Relaxed surfaces of Ag4TeO5 (C2/c)

Miller indices refer to the conventional cell with roughly a = 16.0 Å, b = 6.3 Å, c = 11.3 Å, beta = 105.1°. A slab's termination, or an adsorbate's site, needn't be the most stable one. Unless it was free, the lattice is the bulk crystal's, which may come from another functional.

A (31-1) slab (80 Ag, 100 O and 20 Te atoms), relaxed in r2SCAN with the first 76 atoms held:
200
Lattice="12.4813 0 0 5.7593 11.462 0 0 0 34.4655" pbc="T T F"
O 8.101 4.971 13.409
Ag 3.258 3.917 13.54
O 9.26 11.247 13.513
O 4.561 2.228 13.638
Ag 12.629 3.677 13.64
O 14.528 5.734 13.828
Ag 14.377 9.37 13.826
Te 10.712 0.519 13.924
Te 6.998 6.299 14.224
O 5.563 5.104 14.345
O 8.581 7.572 14.377
Ag 11.2 9.812 14.542
Ag 7.36 1.136 14.821
Ag 9.453 3.728 14.789
O 15.3 10.97 15.042
O 12.287 0.003 15.084
Ag 3.693 6.91 15.081
O 5.919 7.645 15.068
O 10.831 1.996 15.321
O 10.477 5.815 15.337
Ag 12.703 6.551 15.324
O 13.577 2.491 15.363
Ag 3.277 0.862 15.584
Ag 6.943 9.732 15.616
Ag 5.196 3.648 15.863
O 7.815 5.888 16.028
O 10.833 8.356 16.06
Te 9.398 7.161 16.181
Te 12.406 1.479 16.481
Ag 14.5 4.09 16.579
O 14.349 7.726 16.577
Ag 16.249 9.783 16.765
O 11.835 11.232 16.767
O 7.136 2.213 16.892
Ag 13.138 9.543 16.865
O 8.295 8.49 16.996
O 1.416 0.56 17.222
Ag 9.171 1.332 17.233
O 4.445 2.104 17.243
Ag 5.81 7.063 17.233
O 3.326 5.637 17.469
O 11.207 0.451 17.574
Ag 10.964 4.583 17.601
O 12.267 2.894 17.699
Ag 7.853 4.343 17.7
O 9.753 6.4 17.888
Ag 9.602 10.036 17.886
Te 5.937 1.185 17.984
Te 14.704 6.965 18.284
O 13.269 5.77 18.405
O 16.287 8.238 18.437
Ag 6.425 10.478 18.602
Ag 4.678 4.394 18.85
Ag 2.585 1.802 18.882
O 4.766 0.174 19.102
O 7.512 0.669 19.145
Ag 11.399 7.576 19.142
O 13.625 8.311 19.129
O 6.056 2.662 19.381
O 8.802 3.157 19.423
O 5.702 6.481 19.397
Ag 7.927 7.217 19.384
Ag 10.983 1.528 19.644
Ag 14.649 10.398 19.676
Ag 12.902 4.314 19.924
O 15.521 6.555 20.089
O 6.058 9.023 20.121
Te 4.623 7.827 20.242
Te 7.631 2.145 20.542
Ag 9.725 4.757 20.64
O 9.574 8.392 20.638
O 1.301 0.436 20.827
Ag 11.474 10.449 20.826
Ag 8.363 10.209 20.925
O 2.361 2.879 20.952
O 16.001 9.156 21.057
O 7.455 4.881 7.31
O 15.473 9.875 7.394
O 4.768 5.465 7.627
Ag 9.46 5.609 7.626
O 10.863 0.801 7.755
O 8.227 1.495 7.823
Ag 5.816 10.738 8.165
Te 14.979 11.442 8.297
Ag 6.085 0.932 8.361
Ag 2.233 2.962 8.536
Te 6.388 5.89 8.486
O 11.298 6.396 8.46
Ag 16.597 8.508 8.462
O 8.92 10.091 8.612
O 3.981 1.293 8.734
Ag 11.458 2.543 8.742
O 7.772 7.144 8.769
O 13.278 10.649 8.773
Ag 10.113 8.331 8.868
Ag 8.537 3.343 9.051
O 1.396 0.869 9.225
Ag 3.339 5.431 9.241
Ag 13.285 8.643 9.264
O 12.694 4.134 9.443
O 5.282 7.193 9.567
Ag 4.94 3.106 9.723
Te 3.013 0.019 9.827
O 6.522 4.722 9.963
O 9.751 0.008 10.124
Te 11.683 5.61 10.136
Ag 6.653 8.835 10.103
O 13.389 6.741 10.206
O 10.12 4.523 10.396
Ag 12.072 0.381 10.743
O 10.409 10.928 10.929
O 10.738 7.045 11.022
Ag 15.463 9.434 10.98
Ag 8.442 6.481 11.079
O 7.681 10.455 11.084
Ag 13.848 2.92 11.215
O 3.175 1.456 11.302
O 2.633 4.958 11.268
Ag 7.793 0.121 11.405
O 6.027 1.787 11.383
Ag 11.674 9.15 11.565
Ag 9.833 2.914 11.749
Ag 4.938 5.56 11.669
O 15.67 7.514 11.895
O 12.493 5.222 12.003
Te 14.148 6.428 12.08
Te 4.722 0.824 12.415
Ag 6.915 3.372 12.548
O 6.628 7.038 12.506
Ag 8.686 9.098 12.658
O 16.704 10.541 12.73
O 11.904 1.569 12.824
Ag 5.502 8.869 12.809
O 13.105 7.848 12.857
Ag 1.454 0.621 13.148
O 9.2 1.392 13.147
Ag 10.606 6.505 13.184
O 11.961 11.31 13.191
O 9.143 1.273 21.318
Ag 4.408 2.043 21.318
O 12.141 2.817 21.274
Ag 13.496 7.621 21.281
O 6.438 1.095 21.641
O 10.997 6.279 21.608
O 7.398 3.586 21.736
Ag 6.118 5.258 21.656
Ag 2.935 5.028 21.808
Ag 17.187 10.754 21.917
O 4.993 7.088 21.959
Te 1.14 1.841 22.051
Te 9.955 7.698 22.386
O 11.609 8.905 22.462
O 8.432 6.612 22.57
Ag 14.27 11.212 22.716
Ag 6.683 8.566 22.797
Ag 12.428 4.976 22.9
O 12.315 0.878 23.083
Ag 10.55 2.543 23.061
O 2.686 1.209 23.164
O 8.987 9.169 23.197
Ag 10.254 11.206 23.25
O 3.94 3.672 23.381
O 13.364 7.081 23.444
Ag 15.661 7.646 23.386
O 13.693 3.198 23.536
Ag 8.639 4.693 23.485
Ag 6.271 2.283 23.723
O 13.982 9.603 24.07
O 8.592 2.657 24.342
O 10.713 7.386 24.259
Te 12.419 8.516 24.329
Ag 4.968 5.291 24.363
O 5.099 9.405 24.503
Te 2.849 2.646 24.639
Ag 6.681 11.021 24.743
O 6.339 6.933 24.898
O 11.408 9.992 25.023
O 4.465 1.795 25.24
Ag 10.818 5.484 25.202
Ag 8.282 8.696 25.224
Ag 15.566 10.783 25.415
Ag 13.989 5.795 25.598
Ag 6.885 0.122 25.723
O 1.88 1.371 25.732
O 10.824 3.477 25.693
O 3.849 6.983 25.696
O 2.701 4.035 25.853
Ag 9.388 11.164 25.93
Ag 7.505 5.618 26.003
O 12.805 7.73 26.006
Te 5.233 8.237 25.98
Ag 12.258 1.732 26.104
Te 9.123 2.684 26.169
Ag 5.805 3.389 26.301
O 10.116 1.169 26.642
O 7.48 1.864 26.71
Ag 14.642 8.517 26.84
O 6.853 8.661 26.839
O 8.629 4.252 27.071
O 16.647 9.246 27.156

A (11-1) slab (48 Ag, 60 O and 12 Te atoms), relaxed in r2SCAN with the first 56 atoms held:
120
Lattice="8.7358 0 0 3.6801 12.2883 0 0 0 30.3576" pbc="T T F"
O 7.861 2.766 11.63
Ag 5.564 5 11.602
O 11.149 9.689 11.659
O 10.304 7.166 11.834
Te 0.716 1.746 11.857
O 2.605 1.18 12.309
Ag 8.987 5.238 12.335
Te 6.755 8.06 12.257
O 1.583 3.415 12.638
Ag 7.616 11.646 12.611
Te 9.848 8.824 12.69
Te 3.472 2.849 13.09
O 6.299 9.718 13.112
O 5.062 1.83 13.317
O 5.455 7.195 13.288
Ag 11.04 11.884 13.344
O 9.355 10.464 13.534
O 8.861 1.201 13.589
O 8.284 7.859 13.567
O 4.023 4.472 13.842
Ag 6.959 3.13 13.93
Ag 2.957 6.321 13.893
O 10.897 8.351 14.205
Ag 4.285 9.421 14.276
O 2.843 2.288 14.815
Ag 1.673 0.212 14.969
Ag 5.725 6.15 15.13
Ag 4.924 0.744 15.228
Ag 9.692 3.447 15.179
Ag 7.165 9.591 15.179
Ag 8.976 6.682 15.389
O 7.806 4.606 15.542
Ag 10.044 9.761 16.082
O 3.432 10.831 16.153
Ag 3.69 3.763 16.428
Ag 7.692 0.572 16.464
O 6.626 2.421 16.515
O 1.788 5.693 16.769
O 4.974 8.718 16.823
O 6.045 11.323 16.791
O 5.587 5.063 17.041
Ag 3.289 7.298 17.014
O 8.875 11.987 17.07
O 8.03 9.464 17.245
Te 7.177 4.044 17.268
O 9.066 3.478 17.72
Ag 6.713 7.535 17.746
Te 4.481 10.358 17.668
Ag 1.662 1.656 18.023
O 8.044 5.713 18.049
Te 7.574 11.121 18.101
Te 9.933 5.147 18.501
O 4.025 12.016 18.524
O 2.788 4.128 18.728
O 3.18 9.493 18.699
Ag 5.085 1.893 18.755
Te 3.394 6.788 7.334
O 3.433 8.651 7.467
Te 5.963 1.079 7.66
O 11.036 11.905 7.748
O 5.123 6.295 7.868
Ag 10.146 9.973 7.968
Ag 6.806 7.571 8.197
O 7.383 2.205 8.273
O 4.773 2.605 8.292
O 8.661 8.535 8.335
Ag 4.811 10.006 8.319
Ag 6.177 4.163 8.472
O 7.75 5.492 8.617
Ag 0.313 0.632 8.71
O 2.502 6.401 8.936
Ag 7.51 10.208 8.902
O 5.935 11.58 9.215
O 5.233 0.242 9.27
Ag 3.285 1.298 9.477
Ag 8.943 4.005 9.49
Ag 9.019 6.803 9.854
O 1.364 2.282 10.08
Ag 3.077 4.712 10.082
Ag 10.247 11.243 10.447
O 5.633 8.492 10.774
Ag 5.985 1.702 10.993
Ag 3.658 7.468 10.973
O 0.11 0.102 11.153
Ag 4.902 10.545 11.155
O 4.114 3.333 11.335
O 8.31 9.024 11.384
O 7.236 6.375 11.463
O 3.413 0.519 18.895
O 6.535 3.561 19.023
O 6.019 10.158 18.974
O 10.539 6.791 19.205
Ag 9.427 8.637 19.202
Ag 4.664 5.191 19.365
Ag 10.671 11.713 19.384
O 8.696 10.689 19.584
Ag 4.082 7.939 19.911
Ag 7.572 2.182 20.275
O 9.285 4.612 20.277
Ag 1.63 0.09 20.504
Ag 1.706 2.888 20.867
Ag 7.364 5.596 20.88
O 5.416 6.651 21.087
O 8.395 7.602 21.143
O 8.147 0.492 21.422
Ag 6.819 8.974 21.456
Ag 10.336 6.261 21.647
O 2.899 1.401 21.74
Ag 4.472 2.731 21.886
Ag 9.519 9.175 22.038
O 5.668 10.647 22.023
O 5.875 4.289 22.065
O 3.266 4.689 22.084
Ag 7.523 11.61 22.16
Ag 4.183 9.209 22.389
O 5.526 0.598 22.49
O 3.293 7.276 22.61
Te 4.686 5.814 22.698
O 10.896 10.531 22.891
Te 7.255 0.105 23.024

A (100) slab (32 Ag, 40 O and 8 Te atoms), relaxed in r2SCAN+rVV10 with the first 34 atoms held:
80
Lattice="6.2126 0 0 0 11.2121 0 0 0 29.7673" pbc="T T F"
Ag 2.392 3.814 11.82
Ag 3.821 9.42 11.82
O 0.089 2.536 12.088
O 6.123 8.142 12.088
Te 4.796 1.445 12.577
Te 1.416 7.051 12.577
O 3.265 0.362 12.971
O 2.947 5.968 12.971
O 3.994 2.918 13.494
Ag 5.397 4.613 13.464
O 2.218 8.524 13.494
Ag 0.815 10.219 13.464
Ag 1.655 2.096 13.946
Ag 4.557 7.702 13.946
O 5.764 0.69 14.028
O 0.448 6.296 14.028
Ag 2.604 4.89 14.884
Ag 3.609 10.496 14.884
O 0.448 3.484 15.739
O 5.764 9.09 15.739
Ag 4.557 2.078 15.821
Ag 1.655 7.684 15.821
O 2.218 1.256 16.273
Ag 5.397 5.168 16.303
O 3.994 6.862 16.273
Ag 0.815 10.774 16.303
O 2.947 3.812 16.796
O 3.265 9.418 16.796
Te 1.416 2.729 17.19
Te 4.796 8.335 17.19
O 6.123 1.638 17.679
O 0.089 7.244 17.679
Ag 3.821 0.36 17.948
Ag 2.392 5.966 17.948
O 3.116 1.39 8.146
Ag 2.239 9.263 8.055
O 3.115 7.09 8.183
Ag 1.14 0.489 8.277
Ag 5.001 5.823 8.313
O 5.42 10.665 8.438
O 0.892 5.067 8.455
Ag 2.092 3.227 8.676
O 0.6 7.722 8.94
O 5.714 2.039 9.003
Ag 4.714 8.572 9.165
Te 4.408 0.752 9.408
Te 1.85 6.384 9.436
O 3.119 10.622 9.931
O 3.176 5.104 9.973
Ag 5.608 3.907 10.286
Ag 0.797 9.665 10.5
O 3.773 2.013 10.889
O 2.436 7.66 10.912
O 5.423 0.121 11.185
Ag 1.59 1.028 11.154
O 0.804 5.751 11.159
Ag 4.668 6.442 11.217
Ag 1.544 8.944 18.55
Ag 4.623 3.146 18.613
O 0.789 4.053 18.582
O 5.409 9.635 18.608
O 2.439 2.161 18.878
O 3.777 7.726 18.855
Ag 5.416 5.721 19.267
Ag 0.605 0.267 19.481
O 3.094 4.764 19.836
O 3.036 10.282 19.794
Te 4.362 9.002 20.331
Te 1.805 3.422 20.359
Ag 1.498 6.814 20.603
O 0.498 2.135 20.764
O 5.613 7.664 20.827
Ag 4.121 0.947 21.091
O 0.793 4.721 21.329
O 5.321 10.319 21.312
Ag 5.073 3.685 21.49
Ag 1.212 9.563 21.454
O 3.096 2.784 21.622
O 3.098 8.296 21.584
Ag 3.973 6.123 21.712

A (20-1) slab (32 Ag, 40 O and 8 Te atoms), relaxed in r2SCAN+rVV10 with the first 31 atoms held:
80
Lattice="6.2126 0 0 3.1063 11.9292 0 0 0 28.3535" pbc="T T F"
Ag 7.868 7.03 11.522
O 3.265 11.842 11.848
Ag 2.392 4.346 12.042
Te 1.69 0.995 12.244
O 5.764 8.159 12.365
O 3.196 2.144 12.572
Ag 3.609 9.785 12.616
O 6.302 5.497 12.66
O 5.764 11.412 12.867
Te 4.796 6.646 12.988
Ag 5.498 3.295 13.19
O 3.265 7.728 13.385
Ag 4.762 0.611 13.711
O 0.888 1.531 13.894
O 3.9 5.064 13.932
Ag 7.028 9.083 13.881
Ag 1.553 5.965 14.422
O 5.419 6.865 14.912
O 8.431 10.399 14.949
Ag 2.291 2.846 14.963
Ag 4.557 11.318 15.133
O 6.054 4.201 15.459
Ag 3.821 8.635 15.653
Te 4.523 5.283 15.855
O 3.555 0.518 15.976
Ag 5.71 2.144 16.227
O 3.017 6.433 16.183
O 6.123 9.785 16.271
O 3.555 3.771 16.478
Te 7.629 10.935 16.599
Ag 6.927 7.583 16.801
O 8.73 9.801 7.189
Ag 4.595 9.633 7.573
O 2.639 1.801 7.762
O 6.332 7.582 8.006
Ag 4.522 2.828 8.126
Ag 4.412 0.09 8.249
Ag 6.448 5.554 8.292
O 2.947 7.379 8.29
Te 7.796 8.713 8.382
O 6.525 3.501 8.55
O 6.435 10.1 8.51
O 6.432 0.85 8.89
Ag 2.912 5.431 9.037
Te 1.54 2.155 9.237
O 2.8 3.494 9.86
Ag 3.904 10.734 9.894
Ag 4.72 8.026 9.963
O 8.206 9.007 10.214
O 2.453 0.737 10.381
Ag 5.343 4.357 10.579
Ag 4.722 1.414 10.804
O 0.729 2.453 11.159
Ag 6.806 10.37 11.229
O 4.042 6.137 11.302
O 6.036 0.129 16.99
Ag 1.414 4.823 17.33
Ag 2.279 1.453 17.486
O 5.332 5.847 17.482
O 8.556 9.412 17.562
Ag 4.635 10.433 17.994
O 6.969 11.174 18.481
Ag 3.849 7.063 18.614
O 0.902 2.543 18.765
Ag 4.935 1.656 18.856
O 6.427 8.444 18.974
O 2.599 4.749 19.461
Te 7.85 9.617 19.504
Ag 4.682 4.489 19.823
Ag 6.853 6.508 19.831
O 3.168 10.716 19.811
O 2.663 8.132 20.116
Te 1.672 3.303 20.305
O 3.363 2.379 20.357
Ag 4.783 9.055 20.606
O 6.57 4.607 20.773
Ag 3.348 0.314 20.939
Ag 0.361 0.473 20.924
O 6.859 10.14 21.035
O 1.042 2.244 21.718

A (40-1) slab (48 Ag, 60 O and 12 Te atoms), relaxed in r2SCAN+rVV10 with the first 43 atoms held:
120
Lattice="6.2126 0 0 3.1063 21.7403 0 0 0 26.1013" pbc="T T F"
O 6.372 18.197 10.706
Ag 4.557 0.423 11.163
Ag 2.604 3.385 11.28
O 2.218 7.276 11.264
O 5.325 21.235 11.295
Ag 4.557 6.348 11.397
O 0.448 1.768 11.583
Ag 7.028 8.872 11.835
O 6.302 12.66 11.795
O 3.265 10.314 11.853
Te 4.796 11.467 11.867
Ag 2.392 13.95 11.996
O 7.007 15.865 12.107
Ag 4.659 16.878 12.27
O 8.525 17.89 12.433
Ag 6.927 19.805 12.545
Te 1.416 0.548 12.673
O 2.947 1.701 12.688
Ag 5.397 3.143 12.706
O 3.017 21.095 12.746
O 5.764 10.247 12.957
Ag 1.655 5.668 13.144
O 3.994 12.52 13.246
O 3.994 4.739 13.276
Ag 3.609 8.63 13.261
Ag 7.868 11.592 13.378
O 5.764 7.012 13.565
Ag 5.397 14.116 13.816
O 2.947 15.559 13.834
Te 7.629 16.711 13.849
O 6.123 17.904 13.776
Ag 3.821 19.194 13.977
O 5.419 21.11 14.089
Ag 4.659 0.382 14.252
O 0.794 1.394 14.415
Ag 2.392 3.309 14.526
O 6.302 4.599 14.727
Te 4.796 5.793 14.655
O 3.265 6.945 14.669
Ag 7.028 8.388 14.687
O 6.661 15.491 14.939
O 2.218 9.983 15.258
Ag 4.557 16.836 15.359
O 4.301 17.723 6.811
O 5.81 10.788 7.43
Ag 7.777 11.74 7.429
O 3.496 12.794 7.58
Te 5.435 0.74 7.735
O 0.9 1.87 7.822
Ag 0.645 3.843 7.849
Ag 4.479 14.788 7.848
Ag 2.697 16.817 7.755
Ag 4.096 19.57 7.762
O 7.083 21.168 7.863
Ag 5.738 17.101 8.09
O 6.44 5.798 8.244
Ag 7.104 9.1 8.221
Ag 4.341 6.318 8.513
O 2.387 7.379 8.552
O 3.292 10.402 8.681
Te 4.677 11.695 8.654
O 5.906 13.186 8.722
O 3.471 21.331 8.773
Ag 2.355 0.732 8.989
O 4.497 1.736 9.111
O 7.28 16.11 9.137
Ag 8.148 13.932 9.177
Ag 6.712 19.709 9.246
O 2.624 4.942 9.732
O 2.683 18.336 9.707
Te 1.299 6.351 9.784
O 6.215 7.804 9.938
Ag 5.266 3.59 10.003
Ag 3.857 8.659 10.032
O 5.549 10.669 10.173
Ag 1.63 11.236 10.312
O 3.854 12.544 10.411
Ag 5.361 14.602 10.639
Te 7.939 17.072 10.715
Ag 3.924 19.695 10.744
O 3.177 15.827 10.76
O 6.473 5.23 11.007
Ag 2.501 13.742 15.051
Ag 4.323 10.932 15.155
O 8.422 17.772 15.206
O 6.308 11.89 15.542
O 3.174 1.384 15.714
Te 1.655 0.196 15.844
Ag 6.935 19.282 15.83
O 3.298 20.714 15.755
O 3.89 4.646 16.122
Ag 6.387 3.13 16.316
O 5.395 6.613 16.421
Ag 3.865 8.599 16.477
Ag 4.997 13.501 16.518
O 6.271 9.361 16.693
O 2.482 12.387 16.71
Te 7.473 10.892 16.782
O 5.803 20.79 16.934
Ag 7.796 15.285 17.08
Ag 4.822 0.059 17.211
O 0.743 1.216 17.18
O 3.89 15.299 17.291
Ag 3.434 19.246 17.317
Ag 3.258 2.507 17.497
Ag 1.214 7.589 17.503
O 5.319 17.668 17.634
Te 4.37 5.577 17.788
O 2.48 9.997 17.965
Ag 4.391 10.892 18.057
O 3.225 6.934 18.199
Ag 7.31 17.744 18.188
O 6.426 11.486 18.322
Ag 1.428 4.669 18.546
O 3.496 4.181 18.759
Ag 6.506 13.492 18.784
Te 4.5 16.354 18.761
O 3.035 17.75 18.752
O 5.835 5.605 18.893
O 6.363 15.539 18.857

A (40-1) slab (48 Ag, 60 O and 12 Te atoms), relaxed in r2SCAN+rVV10 with the first 43 atoms held:
120
Lattice="6.2126 0 0 3.1063 21.7403 0 0 0 26.1013" pbc="T T F"
O 6.372 18.197 10.706
Ag 4.557 0.423 11.163
Ag 2.604 3.385 11.28
O 2.218 7.276 11.264
O 5.325 21.235 11.295
Ag 4.557 6.348 11.397
O 0.448 1.768 11.583
Ag 7.028 8.872 11.835
O 6.302 12.66 11.795
O 3.265 10.314 11.853
Te 4.796 11.467 11.867
Ag 2.392 13.95 11.996
O 7.007 15.865 12.107
Ag 4.659 16.878 12.27
O 8.525 17.89 12.433
Ag 6.927 19.805 12.545
Te 1.416 0.548 12.673
O 2.947 1.701 12.688
Ag 5.397 3.143 12.706
O 3.017 21.095 12.746
O 5.764 10.247 12.957
Ag 1.655 5.668 13.144
O 3.994 12.52 13.246
O 3.994 4.739 13.276
Ag 3.609 8.63 13.261
Ag 7.868 11.592 13.378
O 5.764 7.012 13.565
Ag 5.397 14.116 13.816
O 2.947 15.559 13.834
Te 7.629 16.711 13.849
O 6.123 17.904 13.776
Ag 3.821 19.194 13.977
O 5.419 21.11 14.089
Ag 4.659 0.382 14.252
O 0.794 1.394 14.415
Ag 2.392 3.309 14.526
O 6.302 4.599 14.727
Te 4.796 5.793 14.655
O 3.265 6.945 14.669
Ag 7.028 8.388 14.687
O 6.661 15.491 14.939
O 2.218 9.983 15.258
Ag 4.557 16.836 15.359
O 4.307 17.945 6.893
O 5.821 10.814 7.439
Ag 7.784 11.766 7.436
O 3.501 12.833 7.596
Ag 2.726 16.903 7.739
O 0.446 1.619 7.803
Te 4.778 0.837 7.871
Ag 0.633 3.643 7.921
Ag 4.479 14.844 7.91
Ag 3.866 19.788 7.877
Ag 5.718 17.195 8.114
O 6.142 21.545 8.184
O 6.468 5.654 8.289
Ag 7.109 9.115 8.255
Ag 4.366 6.315 8.507
O 2.384 7.366 8.541
O 3.294 10.423 8.67
Te 4.678 11.718 8.657
O 5.904 13.211 8.74
O 8.7 21.188 8.873
O 7.278 16.148 9.1
Ag 8.14 13.964 9.171
Ag 6.565 19.772 9.232
O 4.215 1.935 9.312
Ag 1.614 0.883 9.437
O 2.65 4.939 9.737
O 2.669 18.355 9.725
Te 1.311 6.327 9.782
O 6.199 7.759 9.9
Ag 5.173 3.751 10.033
Ag 3.829 8.668 10.029
O 5.546 10.672 10.172
Ag 1.631 11.253 10.316
O 3.853 12.549 10.42
Ag 5.37 14.603 10.667
O 3.167 15.824 10.747
Te 7.933 17.077 10.703
Ag 3.986 19.609 10.795
O 6.516 5.234 11.061
Ag 2.498 13.74 15.051
Ag 4.327 10.927 15.151
O 8.422 17.773 15.205
O 6.31 11.89 15.546
O 3.173 1.38 15.714
Te 1.653 0.195 15.847
Ag 6.935 19.276 15.838
O 3.297 20.716 15.751
O 3.891 4.645 16.121
Ag 6.39 3.133 16.318
O 5.395 6.612 16.421
Ag 3.864 8.596 16.475
Ag 4.991 13.495 16.519
O 6.272 9.36 16.697
O 2.483 12.387 16.715
Te 7.476 10.89 16.783
O 5.799 20.786 16.935
Ag 7.787 15.275 17.086
Ag 4.82 0.05 17.215
O 0.74 1.216 17.179
O 3.883 15.298 17.284
Ag 3.433 19.247 17.316
Ag 3.265 2.504 17.495
Ag 1.22 7.594 17.502
O 5.325 17.652 17.62
Te 4.372 5.575 17.788
O 2.484 9.99 17.963
Ag 4.395 10.886 18.058
O 3.225 6.926 18.202
Ag 7.313 17.74 18.198
O 6.431 11.478 18.327
Ag 1.434 4.667 18.549
O 3.501 4.176 18.759
Ag 6.496 13.481 18.788
Te 4.497 16.349 18.754
O 3.043 17.757 18.758
O 5.839 5.6 18.891
O 6.357 15.526 18.862

A (001) slab (16 Ag, 20 O and 4 Te atoms), relaxed in r2SCAN+rVV10 with the first 16 atoms held:
40
Lattice="6.2126 0 0 -3.1063 7.962 0 0 0 26.8663" pbc="T T F"
O -0.448 6.77 11.133
O 3.265 5.664 11.172
Ag 0.714 2.504 12.479
Ag 0.815 5.785 12.61
Ag -2.604 7.227 12.714
Ag 3.922 0.708 12.819
Ag 3.821 3.988 12.95
O 0.159 0.828 14.256
O -0.089 3.912 14.253
O 2.218 5.37 14.253
O -0.448 7.685 14.295
O 2.312 2.577 14.396
Ag -1.655 5.59 15.165
Te 1.69 0.924 15.405
Ag 4.659 2.512 15.419
Te 1.416 4.099 15.434
Ag 0.375 7.868 8.181
O 4.46 1.788 8.392
O -0.196 5.826 8.509
O 3.711 4.381 8.87
O -2.467 7.301 9.077
Ag 1.495 4.684 9.393
Te 4.242 2.782 9.914
Te -1.536 5.855 9.856
Ag 1.397 1.086 10.041
Ag 1.764 7.321 10.43
O -0.711 4.081 10.607
O 2.539 2.77 10.718
O 5.058 1.601 11.169
Ag 1.704 7.451 16.055
O -2.21 7.524 16.442
O 0.779 2.419 16.472
O 0.5 5.338 16.51
O 3.204 1.101 16.583
O 2.975 4.155 16.562
Ag 3.045 5.664 18.121
Ag -0.492 6.361 18.136
Ag 2.772 2.608 18.25
Ag 0.585 0.848 18.434
O -2.13 6.975 19.379

A (001) slab (32 Ag, 40 O and 8 Te atoms), relaxed in r2SCAN+rVV10 with the first 30 atoms held:
80
Lattice="8.5465 0 0 -4.0304 11.5755 0 0 0 25.2201" pbc="T T F"
O 7.239 3.748 11.444
O 4.456 5.101 11.447
O 0.889 5.369 11.444
O 0.951 9.536 11.444
O -1.832 10.889 11.447
O 3.147 11.156 11.444
O 2.077 2.043 11.486
O 4.335 7.831 11.486
O 4.61 0.684 11.587
O -1.679 6.471 11.587
Ag -0.313 1.68 12.355
Ag 1.945 7.467 12.355
Te 2.844 0.704 12.595
Ag 5.402 2.894 12.61
Te -0.586 5.083 12.625
Te 5.102 6.492 12.595
Ag -0.886 8.682 12.61
Te 1.672 10.871 12.625
Ag 2.571 4.108 12.865
Ag 4.829 9.896 12.865
O 6.195 5.104 13.633
O -0.094 10.892 13.633
O 0.181 3.745 13.734
O 2.439 9.533 13.734
O 1.369 0.419 13.776
O 6.348 0.687 13.773
O 3.565 2.039 13.776
O 3.627 6.207 13.776
O 0.06 6.475 13.773
O -2.723 7.827 13.776
Te -0.25 2.166 7.49
O 0.844 0.194 7.624
O -0.958 3.96 7.645
Te 1.807 8.422 7.569
O -1.645 7.98 7.772
Ag -2.527 9.828 7.849
Ag 2.743 0.879 8.008
O 1.51 2.755 7.957
Ag 5.301 6.663 7.961
O 3.63 8.542 7.998
O 3.695 5.425 8.116
O 4.586 1.553 8.337
Ag 0.197 5.571 8.257
O 1.27 10.017 8.345
Ag 4.234 3.527 8.36
O 1.358 7.204 8.971
O 7.798 1.74 9.26
Ag 5.962 0.629 9.612
Ag 6.387 4.666 9.594
Ag -0.394 10.393 9.733
Ag -1.317 7.569 9.795
Ag 3.673 9.616 9.923
Ag 1.39 3.745 9.978
Ag 0.825 0.371 10.077
Ag 3.087 6.241 10.05
Ag 1.433 5.417 15.144
Ag 0.868 2.043 15.242
Ag 3.687 11.123 15.17
Ag 3.101 7.747 15.297
Ag -0.455 9.794 15.425
Ag -1.378 6.97 15.487
Ag 4.418 1.122 15.626
Ag 4.842 5.159 15.608
O 3.006 4.047 15.96
O -3.13 10.159 16.249
Ag 6.57 2.261 16.86
O 6.218 4.235 16.883
O 5.504 7.346 16.875
Ag 2.061 0.217 16.963
O 7.109 0.363 17.104
Ag -0.485 4.909 17.212
O 3.144 8.821 17.222
O 0.748 3.033 17.263
Ag 1.474 10.7 17.259
Ag 0.754 7.535 17.371
O -0.127 9.383 17.448
O 3.216 1.828 17.575
O 1.414 5.593 17.597
Te 2.508 3.622 17.73
Te 4.968 8.941 17.651
